Relaxed point defects in SrAl2O4 (P21)

Each is one defect in a periodic cell, named by the atoms that it adds and removes. Nearby atoms may have rearranged, and its site needn't be the most stable one. Unless it was free, the lattice is the bulk crystal's, which may come from another functional.

One interstitial Zn atom (Al16O32Sr8Zn, charge +2), loosely relaxed in r2SCAN:
57
Lattice="-4.6544 0 -8.4259 5.6739 0 -8.4329 5.1642 -8.8085 -0.0035" pbc="T T T"
Al 2.333 -3.012 -15.273
Al 4.58 -7.384 -15.214
O 5.518 -8.709 -14.531
O 3.144 -1.649 -14.502
O 2.52 -4.297 -14.011
Sr 4.887 -4.465 -12.752
Sr 7.28 -8.704 -12.723
O 0.365 -2.059 -12.739
O 6.676 -6.304 -12.546
Zn 2.009 -3.148 -12.523
O 4.087 -8.773 -11.312
Al 4.79 -1.49 -11.212
O 3.42 -2.655 -11.102
Al -0.382 -1.549 -11.141
Al 1.81 -5.894 -10.937
O 1.247 -4.186 -10.868
O 3.553 -5.947 -10.768
Al 6.943 -5.922 -10.85
O 6.274 -4.304 -10.691
Al 4.343 -7.438 -10.201
O 1.014 -1.493 -10.078
Al 2.063 -2.868 -9.969
O 6.042 -7.054 -9.903
O 0.886 -6.853 -9.811
Sr 4.665 -4.492 -8.7
Sr -0.486 -4.433 -8.689
O 3.778 -7.823 -8.588
O 9.069 -7.897 -8.465
O 7.559 -3.478 -8.402
O 2.424 -3.405 -8.385
Sr 1.45 -8.739 -8.217
Sr 6.686 -8.73 -8.187
O 0.116 -2.677 -6.99
O 5.293 -2.629 -7.035
Al 4.063 -7.386 -6.914
Al 1.839 -3 -6.762
O 5.04 -5.925 -6.738
O -0.156 -5.899 -6.627
O 4.992 -8.723 -6.262
O 2.468 -7.266 -6.226
O 7.62 -7.185 -6.17
O 2.686 -1.583 -6.137
Al -0.757 -1.539 -5.989
Al 4.431 -1.547 -5.971
Al 1.396 -5.973 -5.805
O 2.095 -4.385 -5.751
Al 6.47 -5.958 -5.73
O -0.248 -1.93 -4.351
Sr 1.562 -0.043 -4.359
O 5.921 -6.344 -4.116
Sr 3.819 -4.639 -4.07
O 3.617 -8.686 -2.785
O 3.121 -2.814 -2.386
O 2.995 -5.929 -2.106
O 0.482 -1.564 -1.673
Al 3.871 -7.389 -1.642
Al 1.548 -2.962 -1.631

One interstitial Zn atom (Al32O64Sr16Zn), relaxed in r2SCAN:
113
Lattice="0.5097 -8.8085 -8.4294 -0.5097 -8.8085 8.4294 -9.8186 0 -8.4224" pbc="T T T"
Sr -8.292 -8.886 -12.665
O -8.995 -6.372 -12.503
O -6.272 -8.8 -11.151
Al -5.512 -10.37 -11.058
Al -8.523 -5.947 -10.868
O -9.15 -13.136 -10.703
O -6.618 -11.664 -10.676
O -6.778 -5.986 -10.648
O -9.17 -4.334 -10.628
O -9.197 -10.339 -10.164
O -4.046 -10.34 -10.085
Al -5.963 -7.454 -10.096
Al -8.228 -11.803 -10.031
Al -8.23 -2.982 -10.017
O -9.389 -7.086 -9.87
O -4.266 -7.027 -9.825
Sr -5.709 -13.308 -8.668
Sr -5.626 -4.578 -8.681
O -6.488 -7.853 -8.475
O -1.287 -7.876 -8.488
O -8.027 -12.313 -8.361
O -7.941 -3.486 -8.334
Sr -8.805 -8.826 -8.161
Sr -3.631 -8.814 -8.143
O -5.073 -11.507 -6.99
Al -6.254 -16.145 -6.791
Al -6.243 -7.414 -6.793
Al -1.073 -7.403 -6.807
O -5.119 -2.805 -6.798
Al -8.535 -11.877 -6.742
Al -3.366 -11.881 -6.733
O -5.249 -5.97 -6.656
Al -8.506 -3.066 -6.708
O -5.275 -14.701 -6.585
O -7.708 -10.399 -6.229
O -2.533 -10.409 -6.21
O -5.315 -8.764 -6.176
O -0.156 -8.751 -6.156
O -2.677 -7.29 -6.151
O -7.833 -16.089 -6.051
O -7.85 -7.283 -6.141
O -7.696 -1.625 -6.07
Al -5.962 -10.386 -5.987
Al -0.788 -10.379 -5.965
Al -5.946 -1.545 -5.871
Al -8.949 -14.791 -5.695
Al -3.766 -14.787 -5.697
O -8.216 -13.208 -5.658
Al -8.95 -5.994 -5.721
Al -3.765 -6.003 -5.706
O -2.999 -4.432 -5.673
O -3.043 -13.2 -5.627
O -8.208 -4.42 -5.647
O -5.534 -10.809 -4.346
O -0.372 -10.814 -4.316
Sr -8.773 -8.899 -4.287
Sr -3.623 -8.925 -4.271
Sr -6.198 -13.297 -4.169
Sr -6.175 -4.446 -4.159
O -5.442 -1.924 -4.246
O -4.27 -15.251 -4.076
Sr -1.042 -13.292 -4.127
O -9.525 -6.418 -4.116
O -4.283 -6.407 -4.081
Sr -1.049 -4.48 -4.098
O -6.756 -8.764 -2.781
Al -6.048 -10.375 -2.716
Al -0.869 -10.394 -2.682
O -1.602 -8.808 -2.749
Al -9.028 -5.949 -2.5
Al -3.866 -14.771 -2.445
O -7.18 -11.697 -2.385
O -7.275 -5.963 -2.364
Al -3.863 -5.961 -2.439
O -4.505 -13.146 -2.268
O -2.127 -14.785 -2.2
O -1.947 -11.69 -2.222
O -2.118 -5.993 -2.203
O -4.505 -4.338 -2.238
O -1.992 -2.855 -2.248
O -4.476 -10.308 -1.875
Al -1.298 -16.255 -1.687
O -9.741 -10.344 -1.694
Al -1.277 -7.46 -1.688
Al -6.482 -7.404 -1.707
Al -3.581 -11.797 -1.628
Al -3.589 -3 -1.564
O -9.923 -7.041 -1.467
O -4.766 -7.062 -1.422
Sr -1.013 -13.235 -0.258
Sr -1.022 -4.422 -0.238
Zn -6.79 -10.302 -0.104
O -1.782 -7.886 -0.064
O -7.119 -7.477 -0.069
O -3.427 -12.256 0.062
O -3.331 -3.52 0.094
Sr -4.057 -8.797 0.217
Sr -9.371 -8.697 0.272
O -0.429 -11.495 1.46
O -0.391 -2.681 1.461
Al -1.57 -7.395 1.611
O -0.583 -14.772 1.731
Al -3.88 -11.892 1.715
O -0.601 -5.94 1.729
O -3.057 -10.411 2.226
O -5.835 -8.74 2.195
O -3.188 -7.259 2.247
O -0.675 -8.755 2.266
Al -1.308 -10.38 2.475
O -0.877 -10.8 4.125
Sr -4.083 -8.894 4.126
O -2.127 -8.795 5.682
Al -1.392 -10.381 5.759

One interstitial Zn atom (Al32O64Sr16Zn, charge +1, atomic moments summing to 0.6 μB), relaxed in r2SCAN:
113
Lattice="0.5097 -8.8085 -8.4294 -0.5097 -8.8085 8.4294 -9.8186 0 -8.4224" pbc="T T T"
Sr -8.263 -8.898 -12.74
O -8.909 -6.415 -12.541
O -6.193 -8.83 -11.261
Al -5.5 -10.422 -11.116
Al -8.477 -5.962 -10.899
O -9.14 -13.132 -10.706
O -6.611 -11.702 -10.709
O -6.738 -6.003 -10.68
O -9.095 -4.321 -10.734
O -9.176 -10.326 -10.213
Al -5.921 -7.483 -10.165
O -4.061 -10.37 -10.098
Al -8.221 -11.793 -10.04
O -4.223 -7.07 -9.912
O -9.398 -7.034 -9.87
O -9.437 -15.842 -9.815
Sr -5.678 -4.423 -8.75
Sr -5.642 -13.219 -8.665
O -6.464 -7.908 -8.548
O -1.346 -7.826 -8.49
O -7.991 -12.27 -8.367
O -7.997 -3.442 -8.398
Sr -8.809 -8.825 -8.192
Sr -3.65 -8.768 -8.173
O -5.086 -11.475 -6.969
Al -6.255 -7.394 -6.879
Al -1.08 -7.36 -6.821
Al -8.528 -3.047 -6.775
O -5.278 -14.744 -6.69
Al -8.513 -11.859 -6.745
Al -3.381 -11.867 -6.739
O -5.292 -5.925 -6.743
O -2.534 -10.382 -6.285
O -7.855 -16.092 -6.216
O -7.699 -10.389 -6.191
O -5.318 -8.714 -6.194
O -0.164 -8.717 -6.189
O -7.854 -7.259 -6.208
O -2.682 -7.19 -6.151
O -7.683 -1.608 -6.185
Al -5.952 -10.338 -5.969
Al -0.791 -10.35 -6.018
Al -5.942 -1.571 -6
Al -3.848 -5.962 -5.753
Al -8.92 -14.8 -5.749
Al -3.788 -14.749 -5.75
O -8.218 -13.202 -5.664
Al -8.977 -6.005 -5.749
O -8.266 -4.407 -5.712
O -3.164 -4.308 -5.663
O -3.069 -13.166 -5.621
O -0.363 -10.797 -4.373
O -5.479 -10.759 -4.332
Sr -8.751 -8.911 -4.283
Sr -3.586 -8.878 -4.33
O -5.503 -2.14 -4.347
Sr -6.191 -13.254 -4.164
Sr -1.031 -13.28 -4.162
Sr -0.86 -4.509 -4.226
O -4.304 -15.178 -4.125
O -9.395 -6.411 -4.085
O -4.37 -6.365 -4.129
Sr -6.472 -4.645 -4.08
Zn -3.694 -3.068 -4.141
O -6.704 -8.756 -2.772
O -1.581 -8.787 -2.793
Al -5.99 -10.354 -2.697
Al -0.851 -10.375 -2.734
Al -3.861 -14.742 -2.483
Al -3.83 -5.918 -2.52
O -4.352 -4.21 -2.474
Al -9.053 -5.966 -2.422
O -2.115 -14.78 -2.26
O -4.5 -13.119 -2.303
O -1.939 -11.663 -2.285
O -7.091 -11.645 -2.28
O -2.091 -5.978 -2.319
O -7.315 -5.986 -2.145
O -1.837 -2.799 -1.97
O -9.62 -10.269 -1.848
Al -1.315 -16.244 -1.675
O -4.504 -10.324 -1.738
Al -6.437 -7.438 -1.662
Al -1.279 -7.439 -1.727
Al -8.711 -11.762 -1.647
Al -3.549 -11.801 -1.645
Al -3.506 -2.95 -1.501
O -4.762 -6.907 -1.428
Sr -0.974 -13.249 -0.283
Sr -0.967 -4.465 -0.266
O -6.905 -7.945 -0.052
O -1.823 -7.835 -0.105
O -3.318 -12.393 0.003
O -3.45 -3.648 0.091
Sr -9.3 -8.84 0.243
Sr -4.165 -8.75 0.23
O -0.406 -11.489 1.448
O -5.557 -11.43 1.362
O -0.404 -2.632 1.385
Al -3.856 -11.82 1.535
Al -6.737 -7.413 1.618
Al -1.6 -7.391 1.579
O -0.627 -14.705 1.784
O -0.651 -5.93 1.764
O -3.028 -10.36 2.06
O -0.672 -8.729 2.246
O -3.207 -7.235 2.236
O -5.83 -8.747 2.322
Al -1.304 -10.356 2.429
O -0.936 -10.809 4.09
Sr -4.047 -8.743 4.108
Al -1.362 -10.357 5.744
O -2.097 -8.774 5.672

One interstitial N atom (Al16NO32Sr8, charge -3), loosely relaxed in r2SCAN:
57
Lattice="-4.6544 0 -8.4259 5.6739 0 -8.4329 5.1642 -8.8085 -0.0035" pbc="T T T"
Al 4.638 -7.467 -15.393
Al 2.376 -2.934 -15.148
O 5.563 -8.78 -14.639
O 3.141 -1.51 -14.446
O 2.79 -4.35 -14.222
O 6.29 -6.289 -12.77
O 0.188 -1.984 -12.718
Sr 7.035 -8.566 -12.546
Sr 4.577 -4.656 -12.44
O 4.061 -0.012 -11.34
Al 4.72 -1.619 -11.232
Al -0.455 -1.67 -11.128
O -1.27 -0.113 -11.108
Al 1.792 -6.017 -10.795
O 3.58 -2.856 -10.775
O 3.552 -6.041 -10.513
O 1.124 -4.414 -10.495
O 6.291 -4.352 -10.531
O 6.126 -7.435 -10.299
Al 4.386 -7.553 -10.143
Al 7.067 -5.931 -10.082
O 0.965 -1.617 -10.087
Al 2.032 -3.007 -9.985
O 0.974 -7.242 -9.847
O 9.072 -8.194 -8.578
Sr 4.642 -4.47 -8.56
Sr -0.802 -4.409 -8.633
O 4.031 -7.86 -8.451
O -2.718 -2.739 -8.37
N 7.173 -5.719 -8.299
O 2.459 -3.308 -8.331
Sr 6.674 -8.788 -8.205
Sr -3.558 -0.149 -8.153
O 0.023 -6.061 -7.035
O 0.107 -2.669 -6.984
O 5.288 -2.707 -6.917
Al 4.127 -7.394 -6.745
Al 1.821 -3.021 -6.738
O 5.01 -5.913 -6.5
Al 6.833 -5.856 -6.542
O 5.024 -8.779 -6.15
O 2.499 -7.27 -6.167
O 7.778 -7.314 -6.089
O 2.644 -1.579 -6.134
Al 1.342 -5.971 -5.86
Al -0.784 -1.591 -5.92
Al 4.393 -1.567 -5.929
O 2.191 -4.437 -5.806
Sr 6.659 -8.69 -4.305
O -0.311 -2.133 -4.338
Sr 4.222 -4.721 -4.219
O 6.051 -6.384 -3.998
O 3.084 -2.971 -2.4
O 3.076 -6.123 -2.25
O 0.497 -1.492 -1.835
Al 3.919 -7.585 -1.718
Al 1.512 -2.9 -1.646

One interstitial N atom (Al16NO32Sr8, charge +1, atomic moments summing to 1.5 μB), loosely relaxed in r2SCAN:
57
Lattice="-4.6544 0 -8.4259 5.6739 0 -8.4329 5.1642 -8.8085 -0.0035" pbc="T T T"
Al 4.598 -7.407 -15.272
Al 2.201 -2.997 -14.915
O 5.492 -8.758 -14.578
O 3.138 -1.586 -14.59
O 2.552 -4.395 -13.984
O 0.076 -2.067 -12.79
Sr 2.02 -0.023 -12.657
Sr 4.655 -4.492 -12.565
O 6.526 -6.341 -12.545
O 9.274 -8.794 -11.217
O -1.117 -0.044 -11.189
Al -0.355 -1.615 -11.141
Al 4.836 -1.563 -11.121
Al 1.842 -5.97 -10.948
Al 6.98 -5.98 -10.888
O 1.247 -4.321 -10.818
O 3.582 -6.01 -10.712
O 3.763 -2.864 -10.673
O 6.346 -4.354 -10.613
O -1.415 -2.894 -10.562
O 1.173 -1.512 -10.271
Al 4.375 -7.49 -10.148
Al 2.125 -2.974 -10.114
O 6.096 -7.147 -9.944
O 0.909 -6.958 -9.841
Sr -0.225 -4.551 -8.771
Sr 4.516 -4.51 -8.679
O 9.064 -7.916 -8.52
O 3.823 -7.795 -8.512
O 2.231 -3.504 -8.427
O 7.462 -3.599 -8.255
Sr 1.494 -8.722 -8.154
N 7.448 -4.933 -8.21
Sr 1.55 -0.024 -8.221
O 0.038 -2.752 -6.969
O 5.237 -2.677 -7.013
Al 4.09 -7.412 -6.818
Al 1.766 -3.07 -6.779
O -0.064 -5.979 -6.72
O 5.027 -5.928 -6.64
O 2.59 -1.587 -6.293
O 5.022 -8.78 -6.236
O 7.644 -7.264 -6.204
O 2.493 -7.292 -6.126
Al -0.774 -1.583 -5.956
Al 4.319 -1.563 -5.996
Al 1.398 -5.985 -5.742
Al 6.533 -6.013 -5.732
O 2.146 -4.405 -5.723
Sr 1.59 -0.085 -4.366
O -0.288 -1.996 -4.308
Sr 4.13 -4.574 -4.195
O 6.019 -6.493 -4.118
O 3.052 -5.999 -2.259
Al 3.884 -7.455 -1.706
Al 1.585 -2.97 -1.709
O 0.635 -1.533 -1.681

One interstitial N atom (Al16NO32Sr8, charge +3), loosely relaxed in r2SCAN:
57
Lattice="-4.6544 0 -8.4259 5.6739 0 -8.4329 5.1642 -8.8085 -0.0035" pbc="T T T"
Al 2.26 -3.11 -15.368
O 0.42 -0.01 -14.42
O 2.574 -4.399 -14.244
Al 4.773 -7.686 -13.375
O 6.167 -6.577 -12.805
O 0.44 -2.069 -12.751
Sr 2.391 -0.367 -12.812
Sr 4.415 -4.207 -12.625
O 4.389 -8.568 -11.71
Al -0.293 -1.485 -11.279
Al 6.831 -5.963 -11.16
O 6.308 -4.305 -11.027
Al 1.744 -5.951 -10.948
Al 4.593 -1.468 -10.879
O 3.501 -6.015 -10.803
O 1.121 -4.348 -10.583
O 3.638 -2.89 -10.582
O 3.67 -0.057 -10.39
Al 4.39 -7.429 -10.251
O 0.864 -7.197 -10.059
O 6.075 -7.004 -9.995
O 0.931 -1.584 -10.014
Al 2.033 -2.99 -9.934
O 3.792 -8 -8.717
Sr 4.656 -4.491 -8.729
Sr -0.528 -3.551 -8.736
O 7.343 -3.516 -8.603
O 9.093 -6.994 -8.394
Sr 6.958 -8.706 -8.292
O 2.163 -3.344 -8.227
Sr -3.699 -0.073 -8.202
N -0.452 -6.094 -7.994
O 5.213 -2.668 -7.096
Al 4.204 -7.547 -7.047
O 5.33 -6.207 -6.956
O -0.009 -6.267 -6.816
Al 1.825 -3.119 -6.528
O -2.509 -1.648 -6.501
O 0.055 -2.982 -6.377
O -0.004 -0.099 -6.44
O 2.626 -7.401 -6.229
Al -0.843 -1.552 -5.97
O 2.676 -1.696 -5.921
Al 4.437 -1.647 -5.922
Al 1.569 -6.126 -5.76
Al 6.595 -6.027 -5.731
O 2.248 -4.579 -5.661
O 7.915 -7.193 -5.594
O 5.836 -6.316 -4.159
Sr 4.191 -4.411 -4.171
O -0.959 -1.433 -4.21
Sr 1.338 -0.115 -4.216
O 2.899 -6.104 -2.769
O 3.08 -2.599 -2.456
Al 3.806 -7.269 -1.886
O 0.56 -1.474 -1.884
Al 1.486 -2.967 -1.836

One interstitial N atom (Al16NO32Sr8, charge -2, atomic moments summing to 0.7 μB), loosely relaxed in r2SCAN:
57
Lattice="-4.6544 0 -8.4259 5.6739 0 -8.4329 5.1642 -8.8085 -0.0035" pbc="T T T"
Al 4.626 -7.465 -15.434
Al 2.381 -2.924 -15.126
O 5.54 -8.788 -14.685
O 3.122 -1.465 -14.475
O 2.808 -4.291 -14.146
O 6.181 -6.359 -12.796
O 0.152 -2.001 -12.749
Sr 7.005 -8.596 -12.565
Sr 4.639 -4.597 -12.393
O 4.028 -0.014 -11.37
Al 4.728 -1.599 -11.2
Al -0.443 -1.662 -11.144
O -1.191 -0.076 -11.13
Al 1.867 -6.002 -10.98
O 3.633 -2.855 -10.68
O 1.148 -4.432 -10.646
O 3.584 -6.03 -10.538
O 6.32 -4.384 -10.417
Al 4.413 -7.531 -10.117
O 6.166 -7.4 -10.128
O 1.003 -7.281 -10.145
O 0.978 -1.657 -10.108
Al 7.105 -5.923 -9.969
Al 2.036 -3.052 -10.023
O 9.069 -8.128 -8.641
Sr -0.658 -4.344 -8.649
Sr 4.574 -4.466 -8.533
O 3.986 -7.844 -8.438
O 2.313 -3.453 -8.343
O -2.694 -2.885 -8.345
Sr -3.576 -0.078 -8.175
N 7.241 -5.668 -8.113
Sr 1.489 -0.131 -8.141
O 0.052 -6.092 -7.102
O 0.09 -2.603 -6.979
O 5.289 -2.722 -6.943
Al 4.102 -7.383 -6.73
Al 1.774 -3.058 -6.727
O 4.952 -5.878 -6.484
O 7.719 -7.403 -6.223
O 2.645 -1.622 -6.194
O 5.02 -8.743 -6.114
O 2.478 -7.273 -6.141
Al 6.755 -5.88 -6.147
Al 4.392 -1.578 -5.968
Al -0.81 -1.55 -5.894
Al 1.296 -6.004 -5.847
O 2.093 -4.439 -5.731
Sr 6.697 -8.758 -4.304
O 6.315 -6.276 -4.264
O -0.311 -2.105 -4.317
Sr 4.135 -4.646 -4.213
O 3.075 -2.942 -2.404
O 3.073 -6.074 -2.21
Al 3.916 -7.569 -1.789
O 0.516 -1.49 -1.805
Al 1.522 -2.9 -1.61

One interstitial N atom (Al16NO32Sr8, atomic moments summing to 0.7 μB), loosely relaxed in r2SCAN:
57
Lattice="-4.6544 0 -8.4259 5.6739 0 -8.4329 5.1642 -8.8085 -0.0035" pbc="T T T"
Al 4.563 -7.464 -15.343
Al 2.305 -3.072 -15.166
O 5.536 -8.743 -14.628
O 3.111 -1.584 -14.649
O 2.623 -4.408 -14.08
O 0.124 -1.979 -12.761
Sr 2.06 -0.127 -12.693
O 6.478 -6.458 -12.55
Sr 4.638 -4.492 -12.53
Al 4.841 -1.594 -11.193
O -1.097 0 -11.17
Al -0.355 -1.582 -11.113
Al 1.854 -5.996 -10.87
Al 7.001 -5.958 -10.938
O 1.227 -4.359 -10.703
O 3.741 -2.864 -10.722
O 3.589 -5.986 -10.619
O 6.315 -4.373 -10.618
O -1.387 -2.869 -10.568
O 1.189 -1.519 -10.253
Al 4.416 -7.459 -10.122
Al 2.134 -2.99 -10.079
O 0.93 -7.083 -9.864
O 6.127 -7.092 -9.915
Sr -0.511 -4.424 -8.726
Sr 4.691 -4.435 -8.691
O 9.003 -7.993 -8.572
O 3.917 -7.869 -8.487
O 2.347 -3.483 -8.406
O 7.472 -3.484 -8.356
Sr -3.609 -0.058 -8.207
Sr 1.454 -0.001 -8.21
O 0.081 -2.464 -7.183
O 5.245 -2.704 -6.964
Al 1.754 -2.899 -6.889
Al 4.082 -7.371 -6.808
O -0.162 -5.993 -6.775
O 5.027 -5.899 -6.611
O 7.616 -7.292 -6.263
O 2.639 -1.515 -6.292
O 2.451 -7.283 -6.214
O 4.983 -8.696 -6.117
Al 4.372 -1.553 -5.989
Al -0.819 -1.517 -6.011
Al 1.261 -6.111 -5.767
Al 6.567 -6.008 -5.739
N 1.822 -4.319 -5.699
O 2.019 -3.883 -4.448
O -0.373 -2.044 -4.402
Sr 1.574 -0.137 -4.314
O 6.126 -6.449 -4.094
Sr 4.306 -4.498 -4.142
O -1.539 0.001 -2.847
O 3.072 -6.017 -2.259
O 0.664 -1.547 -1.827
Al 3.883 -7.495 -1.725
Al 1.61 -3.02 -1.617

One interstitial N atom (Al16NO32Sr8, charge +2, atomic moments summing to 0.8 μB), loosely relaxed in r2SCAN:
57
Lattice="-4.6544 0 -8.4259 5.6739 0 -8.4329 5.1642 -8.8085 -0.0035" pbc="T T T"
O 5.234 -8.765 -15.271
Al 4.36 -7.258 -15.257
O 5.45 -5.92 -15.104
Al 2.302 -3.176 -15.068
O 3.113 -1.71 -14.503
O 2.507 -4.524 -13.926
O 0.087 -1.628 -12.818
Sr 2.177 -0.16 -12.692
O 6.404 -6.54 -12.559
Sr 4.629 -4.506 -12.531
Al 7.171 -5.876 -11.15
Al 4.925 -1.602 -11.117
Al -0.3 -1.504 -11.097
O 4.094 -8.75 -11.015
O 1.299 -4.256 -10.824
Al 1.927 -5.871 -10.739
O 6.471 -4.359 -10.703
O -1.376 -2.818 -10.675
O 3.661 -5.947 -10.556
O 3.817 -2.816 -10.562
O 1.224 -1.493 -10.213
Al 4.477 -7.406 -10.04
Al 2.174 -2.966 -10.024
O 6.37 -7.025 -9.902
O 0.87 -6.865 -9.71
Sr -0.472 -4.503 -8.776
N 6.883 -6.688 -8.553
Sr 4.72 -4.418 -8.586
O 8.194 -6.973 -8.545
O 4.114 -7.772 -8.392
O 2.274 -3.574 -8.367
Sr 1.621 -8.797 -8.261
O 7.474 -3.502 -8.301
Sr 1.283 -0.414 -7.969
O 0.09 -2.611 -7.042
O 5.222 -2.828 -6.798
Al 4.048 -7.406 -6.67
Al 1.745 -3.189 -6.735
O 4.894 -5.921 -6.323
O 2.354 -7.377 -6.227
O 2.584 -1.728 -6.203
Al 4.326 -1.501 -6.109
O 4.919 -8.784 -6.01
O 7.573 -7.366 -5.88
Al -0.817 -1.637 -5.884
Al 1.279 -6.075 -5.753
O 2.007 -4.497 -5.624
Al 6.421 -6.116 -5.484
Sr 4.225 -4.198 -4.383
O -0.28 -2.143 -4.297
Sr 1.711 -0.357 -4.235
O 5.855 -6.639 -3.804
O 3.811 -8.775 -2.906
O 3.224 -5.938 -2.775
Al 4.422 -7.191 -2.644
O 0.749 -1.517 -1.77
Al 1.674 -3.001 -1.561
